Relaxed structures: Pm-3m RuAl(110) on F-43m BN(110)

3 cells of RuAl(110) on 4 of BN(110), with [1-11] along [1-10]; the film is strained by −1.0% and −1.0% in the plane and +0.9% along its normal. The learned potential PET-MAD placed the film on the substrate, for up to three pairs of terminations. DFT then relaxed up to 6 Å on each side of the interface, with the rest of the substrate held and the rest of the film rigid, and the same atoms of each slab alone.

The strained slab of Pm-3m RuAl(110) alone (18 Al and 18 Ru atoms), relaxed in r2SCAN+rVV10:
36
Lattice="5.1061 0 0 0 7.2211 0 0 0 24" pbc="T T F"
Al 1.882 1.166 6.737
Ru 4.434 1.166 6.702
Ru 1.028 3.572 6.702
Al 3.581 3.573 6.737
Al 0.179 5.98 6.736
Ru 2.732 5.98 6.702
Al 0.178 2.369 8.809
Ru 2.731 2.369 8.839
Al 1.88 4.776 8.808
Ru 4.433 4.776 8.838
Ru 1.029 7.183 8.838
Al 3.583 7.183 8.808
Al 1.88 1.166 10.945
Ru 4.433 1.166 10.923
Ru 1.029 3.573 10.923
Al 3.582 3.573 10.945
Al 0.178 5.98 10.945
Ru 2.731 5.98 10.923
Al 0.177 2.369 13.049
Al 1.879 4.776 13.049
Al 3.581 7.183 13.049
Ru 2.731 2.369 13.064
Ru 4.433 4.776 13.064
Ru 1.029 7.183 13.064
Al 1.88 1.165 15.18
Ru 4.433 1.165 15.151
Ru 1.029 3.572 15.151
Al 3.582 3.572 15.18
Al 0.178 5.979 15.18
Ru 2.731 5.979 15.151
Al 0.179 2.371 17.241
Al 1.881 4.778 17.241
Al 3.583 7.185 17.241
Ru 2.734 2.371 17.274
Ru 4.436 4.778 17.274
Ru 1.032 7.185 17.274
